Relaxed structures: Al0.375Ga0.625N/Al0.0625Ga0.9375N on ZnO(0001)

Each layer is strained to the substrate's lattice, and an alloy is one quasirandom cell.

A superlattice of the two layers (Al10Ga38N48), relaxed in r2SCAN:
96
Lattice="6.456 0 0 -3.228 5.5911 0 0 0 30.5343" pbc="T T T"
N 1.573 0.952 0.648
N 4.884 0.953 0.644
N 0 3.681 0.636
N 3.229 3.731 0.629
Al -0.001 1.868 1.24
Ga 3.23 1.863 1.221
Ga -1.608 4.656 1.235
Ga 1.609 4.658 1.229
N -0.002 1.909 3.144
N 3.231 1.865 3.172
N -1.577 4.636 3.197
N 1.577 4.639 3.187
Ga 1.61 0.935 3.759
Ga 4.847 0.931 3.77
Al 0.004 3.724 3.774
Ga 3.225 3.73 3.779
N 1.615 0.935 5.708
N 4.842 0.892 5.728
N 0.038 3.746 5.682
N 3.192 3.746 5.738
Ga 0 1.867 6.308
Ga 3.23 1.862 6.326
Ga -1.609 4.658 6.307
Al 1.611 4.659 6.308
N 1.647 4.681 8.211
N 0.001 1.824 8.26
N 3.228 1.861 8.293
N -1.645 4.681 8.265
Al 1.611 0.933 8.828
Al 4.846 0.927 8.818
Ga 0.006 3.728 8.821
Al 3.223 3.732 8.807
N 4.881 0.948 10.716
N 1.575 0.951 10.723
N 3.225 3.732 10.7
N 0.002 3.688 10.767
Al -0.001 1.86 11.329
Ga 3.229 1.862 11.314
Ga -1.616 4.662 11.333
Ga 1.615 4.663 11.338
N -0.001 1.903 13.23
N 3.228 1.861 13.267
N -1.578 4.641 13.293
N 1.578 4.641 13.296
Ga 1.604 0.937 13.868
Ga 4.851 0.937 13.87
Al -0.001 3.716 13.864
Ga 3.228 3.728 13.87
N 1.576 0.953 15.828
N 4.879 0.953 15.829
N -0.001 3.68 15.771
N 3.228 3.726 15.816
Al 0 1.869 16.407
Ga 3.227 1.861 16.414
Ga -1.606 4.656 16.403
Ga 1.605 4.655 16.403
N 0 1.868 18.308
N 3.227 1.863 18.367
N -1.611 4.658 18.36
N 1.61 4.658 18.36
Ga 1.607 0.935 18.959
Ga 4.848 0.935 18.959
Ga -0.001 3.721 18.965
Ga 3.228 3.728 18.967
N 1.611 0.933 20.919
N 4.844 0.933 20.919
N 0 3.725 20.923
N 3.228 3.728 20.927
Ga 0 1.864 21.535
Ga 3.228 1.862 21.53
Ga -1.613 4.661 21.534
Ga 1.612 4.661 21.534
N 0 1.864 23.489
N 3.228 1.861 23.493
N -1.612 4.661 23.495
N 1.611 4.661 23.495
Ga 1.612 0.934 24.106
Ga 4.844 0.934 24.107
Ga 0 3.725 24.106
Ga 3.228 3.727 24.098
N 1.578 0.953 26.068
N 4.877 0.953 26.069
N 0 3.686 26.069
N 3.228 3.727 26.053
Al 0 1.864 26.653
Ga 3.228 1.861 26.659
Ga -1.612 4.661 26.656
Ga 1.611 4.661 26.657
N 0 1.863 28.55
N 3.228 1.86 28.617
N -1.611 4.662 28.613
N 1.611 4.661 28.613
Ga 1.603 0.936 29.216
Ga 4.853 0.937 29.213
Ga 0 3.716 29.208
Ga 3.228 3.729 29.211

A superlattice of the two layers (Al9Ga39N48), relaxed in r2SCAN:
96
Lattice="6.456 0 0 -3.228 5.5911 0 0 0 30.5343" pbc="T T T"
N 3.231 1.864 0.636
N -0.002 1.907 0.664
N -1.577 4.634 0.661
N 1.577 4.637 0.652
Ga 1.616 0.931 1.235
Ga 4.841 0.927 1.247
Ga 3.225 3.728 1.247
Al 0.004 3.729 1.252
N 1.619 0.933 3.182
N 4.84 0.891 3.202
N 0.038 3.749 3.156
N 3.193 3.746 3.206
Ga 0.001 1.867 3.774
Ga 3.23 1.863 3.798
Ga -1.609 4.658 3.78
Al 1.612 4.658 3.78
N 0.002 1.823 5.726
N -1.644 4.681 5.735
N 1.648 4.681 5.68
N 3.229 1.861 5.761
Al 1.611 0.933 6.296
Al 4.847 0.927 6.283
Ga 0.007 3.727 6.287
Al 3.224 3.732 6.273
N 4.882 0.95 8.18
N 1.575 0.952 8.19
N 0.002 3.687 8.23
N 3.226 3.733 8.161
Al -0.001 1.861 8.796
Ga 3.231 1.865 8.776
Ga -1.617 4.66 8.795
Ga 1.617 4.663 8.795
N -0.003 1.905 10.698
N 3.231 1.865 10.727
N 1.58 4.641 10.747
N -1.58 4.638 10.753
Ga 1.608 0.936 11.318
Ga 4.848 0.932 11.328
Al 0.003 3.723 11.322
Ga 3.226 3.73 11.335
N 0.037 3.746 13.227
N 1.612 0.934 13.266
N 4.844 0.892 13.286
N 3.192 3.748 13.29
Ga -0.001 1.871 13.864
Ga 3.229 1.864 13.869
Ga -1.607 4.655 13.858
Al 1.607 4.656 13.856
N -0.002 1.867 15.817
N 3.227 1.864 15.821
N -1.612 4.658 15.814
N 1.609 4.658 15.759
Ga 1.613 0.931 16.42
Ga 4.841 0.924 16.412
Ga 0.005 3.732 16.417
Ga 3.22 3.733 16.411
N 1.613 0.931 18.375
N 4.841 0.928 18.37
N 0.002 3.73 18.374
N 3.224 3.73 18.373
Ga -0.002 1.864 18.978
Ga 3.228 1.863 18.981
Ga -1.614 4.659 18.984
Ga 1.612 4.66 18.991
N -0.001 1.864 20.933
N 3.228 1.861 20.942
N -1.613 4.66 20.944
N 1.611 4.661 20.949
Ga 3.228 3.727 21.548
Ga 1.61 0.934 21.554
Ga 4.844 0.935 21.556
Ga -0.001 3.723 21.556
N 1.577 0.953 23.517
N 4.878 0.953 23.518
N -0.001 3.685 23.518
N 3.228 3.726 23.5
Al 0 1.863 24.105
Ga 3.227 1.862 24.106
Ga -1.613 4.66 24.104
Ga 1.612 4.66 24.103
N 0 1.862 26.004
N 3.227 1.862 26.062
N -1.614 4.66 26.058
N 1.614 4.659 26.057
Ga 1.606 0.934 26.659
Ga 4.85 0.934 26.657
Ga -0.001 3.72 26.652
Ga 3.228 3.729 26.663
N 1.609 0.931 28.621
N 4.847 0.931 28.616
N -0.001 3.723 28.608
N 3.228 3.73 28.621
Ga -0.001 1.868 29.238
Ga 3.23 1.863 29.217
Ga -1.61 4.655 29.231
Ga 1.61 4.657 29.225
